Relaxed structures from a DFT study of interstitial Na at the single Shockley stacking fault (4,2) on (0001) in SiC (P63mc)

They can include metastable forms and reference structures, such as a clean host or a free molecule. Learned potentials proposed many of the starting structures, and made any amorphous part.

A guest at one site (C144NaSi144, charge +1), relaxed in r2SCAN:
289
Lattice="9.2357 -5.3322 0 0 10.6644 0 -1.5393 -0.8887 30.214" pbc="T T T"
Si 7.697 -2.67 0.007
Si 3.079 -0.003 0.007
Si 6.158 -0.003 0.007
Si 1.54 2.663 0.007
Si 4.618 2.663 0.007
Si 7.697 2.663 0.008
Si 0.001 5.329 0.007
Si 3.079 5.329 0.007
Si 6.158 5.329 0.007
Si 1.54 7.995 0.007
Si 4.618 7.995 0.008
Si 0.001 10.661 0.007
C 4.618 -2.669 1.897
C 7.697 -2.669 1.897
C 0.001 -0.003 1.897
C 3.079 -0.003 1.897
C 6.158 -0.003 1.897
C 1.54 2.663 1.897
C 4.618 2.663 1.897
C 7.697 2.663 1.897
C 0.001 5.329 1.897
C 3.079 5.329 1.897
C 6.158 5.329 1.897
C 1.54 7.995 1.897
Si 6.158 -3.558 2.521
Si 1.54 -0.892 2.521
Si 4.618 -0.892 2.521
Si 7.697 -0.892 2.521
Si 0.001 1.774 2.521
Si 3.079 1.774 2.521
Si 6.158 1.774 2.521
Si 1.54 4.44 2.521
Si 4.618 4.44 2.521
Si 7.697 4.44 2.521
Si 0.001 7.106 2.521
Si 3.079 7.106 2.521
C 6.158 -3.558 4.407
C 1.54 -0.892 4.407
C 4.618 -0.892 4.407
C 7.697 -0.892 4.407
C 0.001 1.774 4.407
C 3.079 1.774 4.407
C 6.158 1.774 4.408
C 1.54 4.44 4.407
C 4.618 4.44 4.407
C 7.697 4.44 4.407
C 0.001 7.106 4.407
C 3.079 7.106 4.408
Si 7.697 -4.447 5.031
Si 3.079 -1.781 5.031
Si 6.158 -1.781 5.031
Si 1.54 0.885 5.031
Si 4.618 0.885 5.031
Si 7.697 0.885 5.031
Si 0.001 3.552 5.031
Si 3.079 3.551 5.031
Si 6.158 3.551 5.031
Si 1.54 6.218 5.031
Si 4.618 6.218 5.031
Si 0.001 8.884 5.031
C 7.697 -4.447 6.919
C 3.079 -1.781 6.919
C 6.158 -1.781 6.919
C 1.54 0.885 6.919
C 4.618 0.885 6.919
C 7.697 0.885 6.919
C 0.001 3.552 6.919
C 3.079 3.551 6.919
C 6.158 3.551 6.919
C 1.54 6.218 6.919
C 4.618 6.217 6.919
C 0.001 8.884 6.919
Si 4.618 -2.67 7.545
Si 7.697 -2.67 7.545
Si 0.001 -0.003 7.545
Si 3.079 -0.003 7.546
Si 6.158 -0.003 7.545
Si 1.54 2.662 7.545
Si 4.618 2.663 7.545
Si 7.697 2.663 7.545
Si 0.001 5.329 7.546
Si 3.079 5.329 7.545
Si 6.158 5.329 7.546
Si 1.54 7.995 7.545
C 4.619 -2.67 9.442
C 7.698 -2.67 9.44
C 0.001 -0.003 9.44
C 3.079 -0.004 9.442
C 6.158 -0.004 9.442
C 1.539 2.662 9.44
C 4.618 2.662 9.442
C 7.697 2.663 9.442
C 0.001 5.329 9.442
C 3.079 5.329 9.442
C 6.158 5.329 9.442
C 1.54 7.995 9.442
Si 7.697 -4.447 10.058
Si 3.079 -1.781 10.059
Si 6.159 -1.782 10.057
Si 1.539 0.885 10.058
Si 4.619 0.885 10.059
Si 7.697 0.886 10.059
Si 0.001 3.551 10.058
Si 3.078 3.55 10.057
Si 6.157 3.551 10.059
Si 1.54 6.218 10.059
Si 4.618 6.217 10.059
Si 0.001 8.885 10.057
C 6.161 -1.783 11.949
C 3.076 3.549 11.949
C 0.001 8.887 11.949
C 7.697 -4.447 11.952
C 3.08 -1.781 11.953
C 1.539 0.885 11.952
C 4.619 0.884 11.953
C 7.697 0.887 11.953
C 0.001 3.551 11.952
C 6.156 3.551 11.953
C 1.539 6.219 11.953
C 4.617 6.216 11.953
Si 6.158 -3.559 12.569
Si 1.541 -0.892 12.569
Si 4.624 -0.896 12.565
Si 7.698 -0.892 12.569
Si 0 1.774 12.572
Si 3.079 1.773 12.569
Si 6.158 1.774 12.573
Si 1.539 4.44 12.569
Si 4.612 4.436 12.565
Si 7.696 4.44 12.569
Si 0 7.113 12.566
Si 3.079 7.106 12.573
C 6.157 -3.563 14.466
C 1.544 -0.891 14.466
C 4.633 -0.901 14.457
C 7.7 -0.89 14.466
C 0 1.774 14.469
C 3.08 1.769 14.466
C 6.158 1.774 14.47
C 1.536 4.443 14.466
C 4.604 4.431 14.457
C 7.693 4.441 14.466
C 0 7.123 14.458
C 3.079 7.106 14.47
Si 4.621 -2.675 15.089
Si 7.696 -2.669 15.083
Si 0 -0.005 15.083
Si 3.1 -0.016 15.057
Si 6.163 -0.003 15.089
Si 1.541 2.663 15.083
Si 4.616 2.657 15.089
Si 7.694 2.667 15.089
Si 3.073 5.329 15.089
Si 6.137 5.316 15.057
Si 0 5.352 15.057
Si 1.543 7.999 15.089
C 3.157 -0.049 16.947
C 6.08 5.283 16.947
C 0 5.418 16.947
C 4.627 -2.683 16.986
C 7.694 -2.668 16.985
C 0 -0.007 16.985
C 6.173 -0.004 16.986
C 4.61 2.649 16.986
C 1.542 2.664 16.985
C 7.69 2.676 16.986
C 3.063 5.328 16.986
C 1.547 8.009 16.986
Si 7.553 -4.53 17.54
Si 1.683 0.802 17.54
Si 0 3.717 17.54
Si 3.098 -1.805 17.623
Si 6.156 -1.78 17.622
Si 4.648 0.88 17.623
Si 7.686 0.913 17.623
Si 6.139 3.527 17.623
Si 3.081 3.552 17.622
Si 1.551 6.245 17.623
Si 4.588 6.213 17.623
Si 0 8.881 17.622
Na 0 1.774 18.548
C 7.642 -4.479 19.532
C 3.083 -1.786 19.517
C 6.139 -1.77 19.52
C 1.594 0.853 19.532
C 4.625 0.884 19.517
C 7.695 0.891 19.517
C 6.153 3.546 19.517
C 0 3.614 19.532
C 3.098 3.562 19.52
C 1.542 6.223 19.517
C 4.612 6.216 19.517
C 0 8.861 19.52
Si 4.612 -2.674 20.153
Si 7.639 -2.636 20.199
Si 0 -0.07 20.199
Si 3.108 -0.021 20.168
Si 6.159 0.004 20.153
Si 1.597 2.696 20.199
Si 4.624 2.658 20.153
Si 7.69 2.659 20.153
Si 3.078 5.336 20.153
Si 6.128 5.312 20.168
Si 0.001 5.362 20.168
Si 1.547 7.992 20.153
C 4.618 -2.672 22.037
C 3.087 -0.008 22.046
C 6.159 -0.003 22.037
C 4.618 2.66 22.037
C 7.695 2.663 22.037
C 0 5.338 22.046
C 3.077 5.33 22.037
C 6.149 5.324 22.046
C 1.542 7.996 22.037
C 7.692 -2.667 22.055
C 0 -0.01 22.055
C 1.545 2.666 22.055
Si 6.149 -3.563 22.685
Si 1.549 -0.897 22.685
Si 4.624 -0.896 22.682
Si 7.697 -0.882 22.685
Si 0 1.774 22.68
Si 3.088 1.769 22.685
Si 6.158 1.774 22.678
Si 4.613 4.437 22.682
Si 7.688 4.435 22.685
Si 1.54 4.45 22.685
Si 0 7.113 22.682
Si 3.079 7.106 22.678
C 6.156 -3.56 24.568
C 1.542 -0.893 24.568
C 4.621 -0.894 24.567
C 7.697 -0.89 24.568
C 0 1.774 24.563
C 3.081 1.772 24.568
C 6.158 1.774 24.564
C 1.539 4.442 24.568
C 4.615 4.438 24.567
C 7.695 4.439 24.568
C 0 7.11 24.567
C 3.079 7.106 24.564
Si 4.618 -2.67 25.197
Si 7.696 -2.669 25.196
Si 0 -0.004 25.196
Si 3.081 -0.005 25.198
Si 6.158 -0.003 25.197
Si 1.54 2.663 25.196
Si 4.619 2.662 25.197
Si 7.696 2.662 25.197
Si 0 5.332 25.198
Si 3.079 5.329 25.197
Si 6.155 5.327 25.198
Si 1.541 7.995 25.197
C 4.618 -2.67 27.078
C 7.697 -2.67 27.076
C 0.001 -0.003 27.076
C 3.08 -0.004 27.077
C 6.158 -0.003 27.078
C 1.54 2.663 27.076
C 4.619 2.662 27.078
C 7.697 2.663 27.078
C 0.001 5.33 27.077
C 3.079 5.329 27.078
C 6.157 5.328 27.077
C 1.54 7.995 27.078
Si 7.697 -4.447 27.706
Si 3.079 -1.781 27.707
Si 6.158 -1.781 27.706
Si 1.54 0.885 27.706
Si 4.619 0.885 27.707
Si 7.697 0.886 27.707
Si 0.001 3.552 27.706
Si 3.079 3.551 27.706
Si 6.157 3.551 27.707
Si 1.54 6.218 27.707
Si 4.618 6.217 27.707
Si 0.001 8.884 27.706
C 7.697 -4.447 29.588
C 3.079 -1.781 29.589
C 6.158 -1.781 29.589
C 1.54 0.885 29.588
C 4.618 0.885 29.589
C 7.697 0.885 29.589
C 0.001 3.551 29.588
C 3.079 3.551 29.588
C 6.158 3.551 29.589
C 1.54 6.218 29.589
C 4.618 6.217 29.589
C 0.001 8.884 29.589

A guest at one site (C144NaSi144, charge +1), relaxed in r2SCAN:
289
Lattice="9.2357 -5.3322 0 0 10.6644 0 -1.5393 -0.8887 30.214" pbc="T T T"
Si 4.619 -2.667 0.003
Si 7.697 -2.667 0.003
Si 0.001 -0.001 0.003
Si 3.08 -0.001 0.003
Si 6.158 -0.001 0.003
Si 1.54 2.665 0.003
Si 4.619 2.665 0.002
Si 7.697 2.665 0.003
Si 0.001 5.331 0.003
Si 3.08 5.331 0.003
Si 6.158 5.331 0.003
Si 1.54 7.998 0.003
C 4.619 -2.667 1.893
C 7.697 -2.667 1.893
C 0.001 -0.001 1.893
C 3.08 -0.001 1.893
C 6.158 -0.001 1.893
C 1.54 2.665 1.893
C 4.619 2.665 1.892
C 7.697 2.665 1.893
C 0.001 5.331 1.893
C 3.08 5.331 1.893
C 6.158 5.331 1.893
C 1.54 7.998 1.893
Si 6.158 -3.556 2.517
Si 1.54 -0.889 2.516
Si 4.619 -0.889 2.516
Si 7.697 -0.889 2.516
Si 0.001 1.777 2.516
Si 3.08 1.777 2.516
Si 6.158 1.777 2.516
Si 1.54 4.443 2.516
Si 4.619 4.443 2.516
Si 7.697 4.443 2.516
Si 0.001 7.109 2.517
Si 3.08 7.109 2.516
C 6.158 -3.556 4.403
C 1.54 -0.889 4.403
C 4.619 -0.889 4.403
C 7.697 -0.889 4.403
C 0.001 1.777 4.403
C 3.08 1.777 4.403
C 6.158 1.777 4.403
C 1.54 4.443 4.403
C 4.619 4.443 4.403
C 7.697 4.443 4.403
C 0.001 7.109 4.403
C 3.08 7.109 4.403
Si 7.697 -4.444 5.026
Si 3.08 -1.778 5.026
Si 6.158 -1.778 5.026
Si 1.54 0.888 5.026
Si 4.619 0.888 5.026
Si 7.697 0.888 5.026
Si 0.001 3.554 5.026
Si 3.08 3.554 5.026
Si 6.158 3.554 5.026
Si 1.54 6.22 5.026
Si 4.619 6.22 5.027
Si 0.001 8.886 5.026
C 7.697 -4.444 6.915
C 3.08 -1.778 6.915
C 6.158 -1.778 6.915
C 1.54 0.888 6.914
C 4.619 0.888 6.914
C 7.697 0.888 6.915
C 0.001 3.554 6.915
C 3.08 3.554 6.914
C 6.158 3.554 6.915
C 1.54 6.22 6.915
C 4.619 6.22 6.915
C 0.001 8.886 6.915
Si 4.619 -2.667 7.541
Si 7.697 -2.667 7.541
Si 0.001 -0.001 7.541
Si 3.08 0 7.54
Si 6.158 -0.001 7.541
Si 1.541 2.665 7.54
Si 4.618 2.665 7.54
Si 7.697 2.665 7.541
Si 0.001 5.332 7.541
Si 3.08 5.332 7.541
Si 6.158 5.332 7.541
Si 1.54 7.998 7.541
C 4.619 -2.666 9.437
C 7.698 -2.667 9.437
C 0.001 -0.001 9.438
C 3.08 0 9.436
C 6.158 -0.001 9.438
C 1.541 2.665 9.436
C 4.618 2.665 9.436
C 7.697 2.665 9.437
C 0.001 5.331 9.437
C 3.08 5.332 9.438
C 6.158 5.331 9.437
C 1.54 7.998 9.437
Si 7.697 -4.444 10.055
Si 3.08 -1.776 10.052
Si 6.158 -1.778 10.055
Si 1.541 0.888 10.054
Si 4.619 0.888 10.054
Si 7.698 0.888 10.055
Si 0.002 3.553 10.052
Si 3.08 3.554 10.054
Si 6.157 3.553 10.052
Si 1.54 6.221 10.055
Si 4.619 6.221 10.055
Si 0.001 8.886 10.055
C 7.696 -4.445 11.948
C 3.08 -1.774 11.944
C 6.16 -1.778 11.948
C 1.541 0.888 11.947
C 4.619 0.888 11.947
C 7.698 0.887 11.948
C 0.004 3.552 11.944
C 3.08 3.554 11.947
C 6.155 3.552 11.944
C 1.541 6.222 11.948
C 4.618 6.222 11.948
C 0 8.886 11.948
Si 6.158 -3.555 12.569
Si 1.539 -0.889 12.564
Si 4.62 -0.889 12.564
Si 7.703 -0.893 12.561
Si 0.001 1.776 12.564
Si 3.08 1.777 12.567
Si 6.158 1.776 12.564
Si 1.541 4.443 12.564
Si 4.618 4.443 12.564
Si 7.691 4.439 12.561
Si 0.001 7.109 12.569
Si 3.08 7.116 12.561
C 6.158 -3.555 14.466
C 1.536 -0.888 14.462
C 4.623 -0.888 14.462
C 7.712 -0.898 14.453
C 0 1.772 14.462
C 3.08 1.777 14.465
C 6.159 1.772 14.462
C 1.544 4.446 14.462
C 4.615 4.446 14.462
C 7.683 4.434 14.453
C 0.001 7.109 14.466
C 3.08 7.126 14.453
Si 4.622 -2.662 15.084
Si 7.7 -2.672 15.084
Si -0.02 -0.013 15.052
Si 3.08 -0.002 15.079
Si 6.179 -0.013 15.052
Si 1.539 2.666 15.079
Si 4.62 2.666 15.079
Si 7.695 2.66 15.084
Si 0.007 5.332 15.084
Si 6.152 5.332 15.084
Si 3.08 5.355 15.052
Si 1.537 8.002 15.084
C -0.077 -0.046 16.943
C 6.236 -0.046 16.943
C 3.08 5.421 16.943
C 4.626 -2.653 16.982
C 7.706 -2.68 16.982
C 3.08 -0.004 16.98
C 1.538 2.667 16.98
C 4.621 2.667 16.98
C 7.689 2.652 16.982
C 0.017 5.331 16.982
C 6.142 5.331 16.982
C 1.533 8.012 16.982
Si 1.396 0.805 17.536
Si 4.763 0.805 17.536
Si 3.08 3.72 17.536
Si 7.667 -4.449 17.618
Si 3.08 -1.78 17.618
Si 6.177 -1.802 17.618
Si 7.727 0.883 17.618
Si -0.001 3.555 17.618
Si 6.16 3.555 17.618
Si 1.529 6.249 17.618
Si 4.63 6.249 17.618
Si -0.018 8.863 17.618
Na 3.08 1.777 18.544
C 7.691 -4.445 19.512
C 3.08 -1.8 19.515
C 6.162 -1.783 19.512
C 1.486 0.856 19.528
C 4.673 0.856 19.528
C 7.704 0.887 19.512
C -0.018 3.565 19.515
C 3.08 3.617 19.528
C 6.177 3.565 19.515
C 1.538 6.226 19.512
C 4.621 6.226 19.512
C -0.003 8.881 19.512
Si 4.626 -2.67 20.149
Si 7.691 -2.671 20.149
Si 7.704 2.661 20.149
Si 0.002 5.339 20.149
Si 6.157 5.339 20.149
Si 1.533 7.995 20.149
Si 3.08 -0.067 20.194
Si -0.028 -0.018 20.164
Si 6.187 -0.018 20.164
Si 1.483 2.699 20.194
Si 4.676 2.699 20.194
Si 3.08 5.365 20.164
C 4.621 -2.666 22.032
C 7.697 -2.669 22.032
C -0.007 -0.005 22.041
C 6.166 -0.005 22.041
C 7.697 2.663 22.032
C 0.003 5.333 22.032
C 3.08 5.341 22.041
C 6.156 5.333 22.032
C 1.538 7.999 22.032
C 3.08 -0.007 22.051
C 1.535 2.668 22.051
C 4.624 2.668 22.051
Si 6.158 -3.555 22.673
Si 1.531 -0.894 22.681
Si 4.628 -0.894 22.681
Si 7.703 -0.893 22.677
Si -0.008 1.772 22.681
Si 3.08 1.777 22.676
Si 6.167 1.772 22.681
Si 7.692 4.439 22.677
Si 1.54 4.453 22.681
Si 4.619 4.453 22.681
Si 0.001 7.109 22.673
Si 3.08 7.116 22.677
C 6.158 -3.555 24.56
C 1.538 -0.89 24.563
C 4.621 -0.89 24.563
C 7.7 -0.891 24.562
C 0 1.775 24.563
C 3.08 1.777 24.559
C 6.16 1.775 24.563
C 1.541 4.445 24.563
C 4.618 4.445 24.563
C 7.694 4.441 24.562
C 0.001 7.109 24.56
C 3.08 7.112 24.562
Si 4.62 -2.667 25.193
Si 7.697 -2.667 25.193
Si -0.001 -0.002 25.193
Si 3.08 -0.002 25.191
Si 6.16 -0.002 25.193
Si 1.54 2.666 25.191
Si 4.619 2.666 25.191
Si 7.698 2.665 25.193
Si 0.001 5.332 25.193
Si 3.08 5.334 25.193
Si 6.158 5.332 25.193
Si 1.539 7.997 25.193
C 4.619 -2.667 27.073
C 7.697 -2.667 27.073
C 0 -0.001 27.073
C 3.08 -0.001 27.071
C 6.159 -0.001 27.073
C 1.54 2.665 27.071
C 4.619 2.665 27.071
C 7.698 2.665 27.073
C 0.001 5.332 27.073
C 3.08 5.332 27.073
C 6.158 5.332 27.073
C 1.54 7.998 27.073
Si 7.697 -4.444 27.703
Si 3.08 -1.778 27.702
Si 6.158 -1.778 27.703
Si 1.54 0.888 27.702
Si 4.619 0.888 27.702
Si 7.698 0.888 27.703
Si 0.001 3.554 27.702
Si 3.08 3.554 27.702
Si 6.158 3.554 27.702
Si 1.54 6.22 27.703
Si 4.619 6.22 27.703
Si 0.001 8.886 27.703
C 7.697 -4.444 29.585
C 3.08 -1.778 29.584
C 6.158 -1.778 29.585
C 1.54 0.888 29.584
C 4.619 0.888 29.584
C 7.697 0.888 29.585
C 0.001 3.554 29.584
C 3.08 3.554 29.584
C 6.158 3.554 29.584
C 1.54 6.22 29.585
C 4.619 6.22 29.585
C 0.001 8.886 29.585

A guest at one site (C144NaSi144, charge +1), relaxed in r2SCAN:
289
Lattice="9.2357 -5.3322 0 0 10.6644 0 -1.5393 -0.8887 30.214" pbc="T T T"
Si 7.697 -2.67 -0.002
Si 3.079 -0.003 -0.002
Si 6.158 -0.003 -0.002
Si 1.54 2.663 -0.002
Si 4.618 2.663 -0.002
Si 7.697 2.663 -0.002
Si 0.001 5.329 -0.002
Si 3.079 5.329 -0.002
Si 6.158 5.329 -0.002
Si 1.54 7.995 -0.002
Si 4.618 7.995 -0.002
Si 0.001 10.661 -0.002
C 4.618 -2.67 1.891
C 7.697 -2.67 1.892
C 0.001 -0.003 1.892
C 3.079 -0.003 1.891
C 6.158 -0.004 1.891
C 1.54 2.663 1.892
C 4.618 2.663 1.891
C 7.697 2.663 1.891
C 0.001 5.329 1.892
C 3.079 5.329 1.891
C 6.157 5.329 1.891
C 1.54 7.995 1.891
Si 6.158 -3.559 2.509
Si 1.54 -0.892 2.51
Si 4.619 -0.892 2.509
Si 7.697 -0.892 2.51
Si 0.001 1.774 2.511
Si 3.079 1.774 2.511
Si 6.158 1.774 2.509
Si 1.54 4.44 2.511
Si 4.618 4.44 2.51
Si 7.697 4.44 2.509
Si 0.001 7.106 2.509
Si 3.079 7.106 2.509
C 6.157 -3.559 4.399
C 1.54 -0.892 4.401
C 4.619 -0.892 4.399
C 7.697 -0.892 4.401
C 0 1.774 4.402
C 3.079 1.774 4.402
C 6.158 1.773 4.399
C 1.54 4.44 4.402
C 4.618 4.44 4.401
C 7.696 4.44 4.399
C 0.001 7.107 4.399
C 3.079 7.107 4.399
Si 7.696 -4.448 5.019
Si 3.08 -1.78 5.018
Si 6.158 -1.782 5.018
Si 1.54 0.885 5.021
Si 4.62 0.885 5.019
Si 7.698 0.886 5.018
Si 0.001 3.551 5.021
Si 3.079 3.551 5.021
Si 6.158 3.55 5.018
Si 1.54 6.219 5.019
Si 4.618 6.218 5.018
Si 0 8.884 5.018
C 7.694 -4.449 6.912
C 3.081 -1.78 6.91
C 6.158 -1.783 6.91
C 1.54 0.885 6.914
C 4.622 0.883 6.912
C 7.699 0.886 6.91
C 6.158 3.549 6.91
C 0 3.551 6.914
C 3.079 3.551 6.914
C 1.54 6.221 6.912
C 4.616 6.219 6.91
C -0.002 8.885 6.91
Si 4.618 -2.67 7.536
Si 7.695 -2.671 7.532
Si -0.002 -0.004 7.532
Si 3.081 -0.004 7.532
Si 6.165 -0.008 7.529
Si 1.54 2.663 7.538
Si 4.62 2.661 7.532
Si 7.697 2.663 7.536
Si 0.001 5.331 7.532
Si 3.078 5.331 7.532
Si 6.151 5.325 7.529
Si 1.54 8.003 7.529
C 4.618 -2.67 9.437
C 7.694 -2.676 9.433
C -0.007 -0.003 9.433
C 3.086 -0.003 9.433
C 6.175 -0.013 9.426
C 1.54 2.663 9.438
C 4.621 2.656 9.433
C 7.697 2.663 9.437
C 0.005 5.335 9.433
C 3.075 5.335 9.433
C 6.14 5.319 9.426
C 1.54 8.015 9.426
Si 7.673 -4.461 10.019
Si 1.54 0.88 10.044
Si 4.642 0.872 10.019
Si -0.004 3.554 10.044
Si 3.084 3.554 10.044
Si 1.54 6.245 10.019
Si 3.084 -1.776 10.056
Si 6.16 -1.787 10.056
Si 7.704 0.886 10.056
Si 6.155 3.545 10.056
Si 4.611 6.219 10.056
Si -0.004 8.889 10.056
C 7.599 -4.503 11.914
C 4.716 0.829 11.914
C 1.54 0.86 11.934
C -0.021 3.564 11.934
C 3.101 3.564 11.934
C 1.54 6.33 11.914
C 3.089 -1.765 11.953
C 6.166 -1.797 11.953
C 7.715 0.886 11.953
C 6.149 3.535 11.953
C 4.6 6.219 11.953
C -0.01 8.899 11.953
Si -0.178 1.671 12.508
Si 3.258 1.671 12.508
Si 1.54 4.647 12.508
Si 6.119 -3.562 12.589
Si 1.54 -0.899 12.587
Si 4.641 -0.924 12.589
Si 7.691 -0.889 12.587
Si 6.196 1.77 12.589
Si 4.624 4.443 12.587
Si 7.674 4.408 12.589
Si -0.016 7.141 12.589
Si 3.095 7.141 12.589
Na 1.54 2.662 13.228
C 6.151 -3.562 14.477
C 1.54 -0.89 14.479
C 4.624 -0.896 14.477
C 7.699 -0.893 14.479
C -0.026 1.759 14.501
C 3.106 1.759 14.501
C 6.164 1.771 14.477
C 4.617 4.439 14.479
C 7.691 4.436 14.477
C 1.54 4.471 14.501
C 0 7.113 14.477
C 3.079 7.113 14.477
Si 4.618 -2.669 15.115
Si 7.683 -2.669 15.121
Si -0.006 -0.016 15.121
Si 3.086 -0.016 15.121
Si 6.161 -0.005 15.114
Si 4.633 2.663 15.121
Si 7.697 2.663 15.115
Si -0.007 5.341 15.121
Si 3.087 5.341 15.121
Si 6.155 5.327 15.114
Si 1.54 7.999 15.114
Si 1.54 2.663 15.337
C 4.618 -2.669 16.998
C 7.695 -2.667 17.007
C 0.002 -0.006 17.007
C 3.078 -0.006 17.007
C 6.156 -0.002 16.999
C 4.62 2.665 17.007
C 7.697 2.663 16.998
C -0.002 5.329 17.007
C 3.082 5.329 17.007
C 6.159 5.33 16.999
C 1.54 7.993 16.999
C 1.54 2.663 17.121
Si 7.696 -4.447 17.643
Si 3.079 -1.785 17.641
Si 6.153 -1.778 17.641
Si 4.619 0.885 17.643
Si 7.693 0.888 17.641
Si 6.162 3.554 17.641
Si 1.54 6.219 17.643
Si 4.622 6.22 17.641
Si 0 8.879 17.641
Si 1.54 0.855 17.676
Si -0.025 3.567 17.676
Si 3.105 3.567 17.676
C 7.698 -4.446 19.53
C 3.079 -1.783 19.529
C 6.156 -1.78 19.529
C 1.54 0.878 19.549
C 4.618 0.886 19.53
C 7.695 0.887 19.529
C -0.006 3.556 19.549
C 3.086 3.556 19.549
C 6.16 3.553 19.529
C 1.54 6.217 19.53
C 4.62 6.219 19.529
C 0 8.882 19.529
Si 4.618 -2.669 20.16
Si 7.691 -2.67 20.166
Si -0.003 -0.008 20.166
Si 3.083 -0.008 20.166
Si 6.157 -0.003 20.16
Si 1.54 2.663 20.168
Si 4.624 2.662 20.166
Si 7.697 2.663 20.16
Si -0.001 5.335 20.166
Si 3.081 5.335 20.166
Si 6.158 5.329 20.16
Si 1.54 7.994 20.16
C 4.618 -2.669 22.041
C 7.695 -2.67 22.044
C -0.001 -0.005 22.044
C 3.081 -0.005 22.044
C 6.158 -0.003 22.041
C 1.54 2.663 22.045
C 4.621 2.662 22.044
C 7.697 2.663 22.041
C 0 5.331 22.044
C 3.079 5.331 22.044
C 6.157 5.329 22.041
C 1.54 7.995 22.041
Si 6.156 -3.559 22.677
Si 1.54 -0.892 22.677
Si 4.62 -0.893 22.677
Si 7.697 -0.892 22.677
Si -0.001 1.774 22.677
Si 3.08 1.773 22.677
Si 6.159 1.773 22.677
Si 1.54 4.442 22.677
Si 4.619 4.441 22.677
Si 7.696 4.439 22.677
Si 0.001 7.108 22.677
Si 3.079 7.108 22.677
C 6.157 -3.559 24.564
C 1.54 -0.892 24.564
C 4.619 -0.892 24.564
C 7.697 -0.892 24.564
C 0 1.774 24.564
C 3.079 1.774 24.564
C 6.158 1.774 24.564
C 1.54 4.441 24.564
C 4.618 4.44 24.564
C 7.696 4.44 24.564
C 0.001 7.107 24.564
C 3.079 7.107 24.564
Si 4.618 -2.669 25.19
Si 7.697 -2.67 25.189
Si 0 -0.004 25.189
Si 3.079 -0.004 25.189
Si 6.158 -0.004 25.19
Si 1.54 2.663 25.189
Si 4.619 2.663 25.189
Si 7.697 2.663 25.19
Si 0.001 5.329 25.189
Si 3.079 5.329 25.189
Si 6.157 5.329 25.19
Si 1.54 7.995 25.19
C 4.618 -2.669 27.074
C 7.697 -2.669 27.073
C 0.001 -0.003 27.073
C 3.079 -0.003 27.073
C 6.158 -0.003 27.074
C 1.54 2.663 27.073
C 4.619 2.663 27.073
C 7.697 2.663 27.074
C 0.001 5.329 27.073
C 3.079 5.329 27.073
C 6.158 5.329 27.074
C 1.54 7.995 27.074
Si 7.697 -4.447 27.698
Si 3.079 -1.781 27.699
Si 6.158 -1.781 27.699
Si 1.54 0.885 27.698
Si 4.618 0.885 27.698
Si 7.697 0.885 27.699
Si 0.001 3.551 27.698
Si 3.079 3.551 27.698
Si 6.158 3.551 27.699
Si 1.54 6.218 27.698
Si 4.618 6.218 27.699
Si 0.001 8.884 27.699
C 7.697 -4.447 29.584
C 3.079 -1.781 29.584
C 6.158 -1.781 29.584
C 1.54 0.885 29.584
C 4.618 0.885 29.584
C 7.697 0.885 29.584
C 0.001 3.551 29.584
C 3.079 3.551 29.584
C 6.158 3.551 29.584
C 1.54 6.217 29.584
C 4.619 6.218 29.584
C 0.001 8.884 29.584
